Relaxed crystal structures

Tb2RhSi3 (P6/mmm), relaxed in r2SCAN:
{"group": "P6/mmm", "cell": {"a": 8.138, "c": 4.019}, "sites": [["Tb", "1a", 0, 0, 0], ["Tb", "3f", 0.5, 0, 0], ["Rh", "2d", "1/3", "2/3", 0.5], ["Si", "6m", 0.1668, 0.3336, 0.5]]}

Tb2MgPd (Fm-3m), relaxed in r2SCAN:
{"group": "Fm-3m", "cell": {"a": 7.258}, "sites": [["Tb", "8c", 0.25, 0.25, 0.25], ["Mg", "4a", 0, 0, 0], ["Pd", "4b", 0.5, 0.5, 0.5]]}

Tb2MgPd (P4/mmm), relaxed in r2SCAN:
{"group": "P4/mmm", "cell": {"a": 3.595, "c": 7.56}, "sites": [["Tb", "2h", 0.5, 0.5, 0.2187], ["Pd", "1a", 0, 0, 0], ["Mg", "1b", 0, 0, 0.5]]}

TbPo (Fm-3m), relaxed in r2SCAN:
{"group": "Fm-3m", "cell": {"a": 6.332}, "sites": [["Tb", "4a", 0, 0, 0], ["Po", "4b", 0.5, 0.5, 0.5]]}

TbPo (P-6m2), relaxed in r2SCAN:
{"group": "P-6m2", "cell": {"a": 4.195, "c": 4.186}, "sites": [["Tb", "1a", 0, 0, 0], ["Po", "1d", "1/3", "2/3", 0.5]]}

TbTe (P63/mmc), relaxed in r2SCAN:
{"group": "P6_3/mmc", "cell": {"a": 4.195, "c": 7.757}, "sites": [["Te", "2a", 0, 0, 0], ["Tb", "2c", "1/3", "2/3", 0.25]]}

Tb2CdTl3 (P3m1), relaxed in r2SCAN:
{"group": "P3m1", "cell": {"a": 4.942, "c": 7.416}, "sites": [["Tb", "1a", 0, 0, 0.25], ["Tb", "1a", 0, 0, 0.7564], ["Cd", "1b", "1/3", "2/3", -0.0038], ["Tl", "1b", "1/3", "2/3", 0.4403], ["Tl", "1c", "2/3", "1/3", 0.5731], ["Tl", "1c", "2/3", "1/3", 1.0224]]}

Tb2CdTl3 (P3m1), relaxed in PBEsol:
{"group": "P3m1", "cell": {"a": 4.916, "c": 7.254}, "sites": [["Tb", "1a", 0, 0, 0.25], ["Tb", "1a", 0, 0, 0.7574], ["Cd", "1b", "1/3", "2/3", 0.0034], ["Tl", "1b", "1/3", "2/3", 0.444], ["Tl", "1c", "2/3", "1/3", 0.567], ["Tl", "1c", "2/3", "1/3", 0.015]]}

Tb2ZnTl3 (P3m1), relaxed in r2SCAN:
{"group": "P3m1", "cell": {"a": 4.789, "c": 7.574}, "sites": [["Tb", "1a", 0, 0, 0.245], ["Tb", "1a", 0, 0, 0.7666], ["Zn", "1b", "1/3", "2/3", 0.0144], ["Tl", "1b", "1/3", "2/3", 0.4377], ["Tl", "1c", "2/3", "1/3", 0.5754], ["Tl", "1c", "2/3", "1/3", 0.0198]]}

LiTb2CdPb2 (P3m1), relaxed in r2SCAN:
{"group": "P3m1", "cell": {"a": 4.89, "c": 7.279}, "sites": [["Tb", "1a", 0, 0, 0.25], ["Tb", "1a", 0, 0, 0.7386], ["Cd", "1b", "1/3", "2/3", 0.0553], ["Pb", "1b", "1/3", "2/3", 0.4903], ["Li", "1c", "2/3", "1/3", 0.5178], ["Pb", "1c", "2/3", "1/3", 0.9581]]}

Tb2CdTl3 (Cmmm), relaxed in r2SCAN:
{"group": "Cmmm", "cell": {"a": 14.749, "b": 4.633, "c": 4.576}, "sites": [["Tb", "4g", 0.3455, 0, 0], ["Tl", "4h", 0.1748, 0, 0.5], ["Tl", "2c", 0.5, 0, 0.5], ["Cd", "2a", 0, 0, 0]]}

Tb2CdTl3 (Cmmm), relaxed in PBEsol:
{"group": "Cmmm", "cell": {"a": 14.556, "b": 4.581, "c": 4.523}, "sites": [["Tb", "4g", 0.3449, 0, 0], ["Tl", "4h", 0.1728, 0, 0.5], ["Tl", "2c", 0.5, 0, 0.5], ["Cd", "2a", 0, 0, 0]]}

Tb2HgTl3 (Cmmm), relaxed in r2SCAN:
{"group": "Cmmm", "cell": {"a": 14.903, "b": 4.523, "c": 4.669}, "sites": [["Tb", "4g", 0.3477, 0, 0], ["Tl", "4h", 0.1775, 0, 0.5], ["Tl", "2c", 0.5, 0, 0.5], ["Hg", "2a", 0, 0, 0]]}
